Relaxed structures: Pm-3m SmRh(110) on P63/mmc Ru(10-11)

5 cells of SmRh(110) on 6 of Ru(10-11), with [1-1-2] along [1-210]; the film is strained by −2.8% and −4.7% in the plane and +3.8% along its normal. The learned potential PET-MAD placed the film on the substrate, for up to three pairs of terminations. DFT then relaxed up to 6 Å on each side of the interface, with the rest of the substrate held and the rest of the film rigid, and the same atoms of each slab alone.

The interface (25 Rh, 72 Ru and 25 Sm atoms), relaxed in r2SCAN+rVV10:
122
Lattice="-8.0975 0 0 -2.6992 -9.7305 0 0 0 35.84" pbc="T T F"
Ru -8.099 -5.038 6.646
Ru -5.4 -5.038 6.646
Ru -2.7 -5.038 6.646
Ru -6.749 -0.173 6.646
Ru -4.05 -0.173 6.646
Ru -1.351 -0.173 6.646
Ru -9.447 -7.259 6.93
Ru -6.748 -7.259 6.93
Ru -4.049 -7.259 6.93
Ru -8.098 -2.393 6.93
Ru -5.398 -2.393 6.93
Ru -2.699 -2.393 6.93
Ru -8.1 -8.813 8.602
Ru -5.4 -8.813 8.602
Ru -2.701 -8.813 8.602
Ru -6.75 -3.947 8.602
Ru -4.051 -3.947 8.602
Ru -1.352 -3.947 8.602
Ru -8.098 -6.187 8.906
Ru -5.399 -6.187 8.906
Ru -2.7 -6.187 8.906
Ru -6.748 -1.321 8.906
Ru -4.049 -1.321 8.906
Ru -1.35 -1.321 8.906
Ru -9.448 -7.674 10.655
Ru -6.749 -7.674 10.655
Ru -4.049 -7.674 10.655
Ru -8.098 -2.808 10.655
Ru -5.399 -2.808 10.655
Ru -2.7 -2.808 10.655
Ru -9.448 -5.054 10.992
Ru -6.748 -5.054 10.992
Ru -4.049 -5.054 10.992
Ru -8.098 -0.189 10.992
Ru -5.399 -0.189 10.992
Ru -2.7 -0.189 10.992
Ru -5.399 -6.552 12.692
Ru -8.092 -6.547 12.691
Ru -2.701 -6.543 12.694
Ru -6.743 -1.675 12.701
Ru -4.047 -1.677 12.697
Ru -1.347 -1.678 12.689
Ru -9.453 -8.81 13.021
Ru -6.75 -8.805 13.027
Ru -4.055 -8.794 13.025
Ru -8.092 -3.944 13.021
Ru -5.394 -3.937 13.031
Ru -2.698 -3.925 13.018
Ru -9.438 -5.404 14.72
Ru -6.74 -5.408 14.743
Ru -4.055 -5.396 14.762
Ru -2.701 -0.552 14.786
Ru -8.087 -0.531 14.752
Ru -5.409 -0.536 14.753
Ru -8.121 -7.67 15.085
Ru -5.409 -7.668 15.099
Ru -2.722 -7.66 15.085
Ru -6.726 -2.813 15.114
Ru -4.058 -2.795 15.11
Ru -1.318 -2.783 15.055
Ru -2.677 -4.287 16.7
Ru -9.464 -9.156 16.814
Ru -6.784 -9.181 16.763
Ru -4.063 -9.179 16.78
Ru -8.096 -4.321 16.782
Ru -5.403 -4.345 16.816
Ru -9.488 -6.53 16.998
Ru -6.772 -6.544 17.029
Ru -8.08 -1.711 17.009
Ru -4.115 -6.582 17.097
Ru -5.38 -1.653 17.102
Ru -2.668 -1.706 17.116
Rh -2.709 -7.855 18.939
Rh -1.189 -3.265 18.922
Rh -8.466 -9.596 19.189
Sm -5.795 -8.475 19.296
Rh -5.904 -5.626 19.394
Sm -3.372 -4.707 19.39
Sm -6.347 -2.904 19.376
Rh -3.616 -1.715 19.445
Sm -8.539 -6.405 19.525
Sm -0.581 -0.659 19.558
Sm -9.993 -8.471 21.914
Sm -1.961 -2.694 21.892
Sm -4.665 -0.73 21.87
Rh -4.64 -9.478 22.048
Rh -7.267 -7.53 21.96
Sm -4.598 -6.592 21.953
Rh -1.931 -5.583 22.041
Rh -4.664 -3.656 21.959
Sm -7.33 -4.594 22.052
Rh -7.359 -1.681 22.075
Rh -8.678 -9.475 24.506
Sm -5.979 -8.502 24.506
Rh -3.28 -7.528 24.506
Sm -8.678 -6.556 24.506
Rh -5.979 -5.582 24.506
Sm -3.28 -4.609 24.506
Rh -8.678 -3.636 24.506
Sm -5.979 -2.663 24.506
Rh -3.28 -1.69 24.506
Sm -0.581 -0.717 24.506
Sm -10.029 -8.502 26.938
Sm -4.631 -6.556 26.938
Sm -7.33 -4.61 26.938
Sm -1.931 -2.664 26.938
Sm -4.631 -0.718 26.938
Rh -4.632 -9.475 27.026
Rh -7.331 -7.529 27.026
Rh -1.933 -5.583 27.026
Rh -4.632 -3.637 27.026
Rh -7.331 -1.691 27.026
Rh -8.683 -9.479 29.188
Rh -3.285 -7.533 29.188
Rh -5.984 -5.587 29.188
Rh -8.683 -3.64 29.188
Rh -3.285 -1.694 29.188
Sm -5.981 -8.498 29.462
Sm -8.68 -6.552 29.462
Sm -3.282 -4.606 29.462
Sm -5.981 -2.66 29.462
Sm -0.583 -0.714 29.462

The strained slab of Pm-3m SmRh(110) alone (25 Rh and 25 Sm atoms), relaxed in r2SCAN+rVV10:
50
Lattice="-8.0975 0 0 -2.6992 -9.7305 0 0 0 23.04" pbc="T T F"
Sm -5.977 -8.512 6.322
Sm -8.676 -6.566 6.322
Sm -3.278 -4.62 6.322
Sm -5.977 -2.674 6.322
Sm -0.579 -0.728 6.322
Rh -8.676 -9.486 6.687
Rh -3.278 -7.54 6.687
Rh -5.977 -5.594 6.687
Rh -8.676 -3.647 6.687
Rh -3.278 -1.701 6.687
Rh -4.627 -9.486 8.845
Rh -7.326 -7.539 8.845
Rh -1.928 -5.593 8.845
Rh -4.627 -3.647 8.845
Rh -7.326 -1.701 8.845
Sm -10.025 -8.512 8.981
Sm -4.627 -6.566 8.981
Sm -7.326 -4.62 8.981
Sm -1.928 -2.674 8.981
Sm -4.627 -0.728 8.981
Rh -8.675 -9.486 11.52
Sm -5.976 -8.513 11.52
Rh -3.277 -7.54 11.52
Sm -8.675 -6.567 11.52
Rh -5.976 -5.593 11.52
Sm -3.277 -4.62 11.52
Rh -8.675 -3.647 11.52
Sm -5.976 -2.674 11.52
Rh -3.277 -1.701 11.52
Sm -0.578 -0.728 11.52
Rh -4.629 -9.486 14.04
Sm -10.026 -8.513 13.952
Rh -7.328 -7.54 14.04
Sm -4.628 -6.567 13.952
Rh -1.929 -5.594 14.04
Sm -7.327 -4.621 13.952
Rh -4.629 -3.648 14.04
Sm -1.928 -2.675 13.952
Rh -7.328 -1.702 14.04
Sm -4.628 -0.729 13.952
Rh -8.68 -9.49 16.201
Rh -3.282 -7.544 16.201
Rh -5.981 -5.598 16.201
Rh -8.68 -3.652 16.201
Rh -3.282 -1.706 16.201
Sm -5.978 -8.509 16.476
Sm -8.677 -6.563 16.476
Sm -3.279 -4.617 16.476
Sm -5.978 -2.671 16.476
Sm -0.58 -0.725 16.476
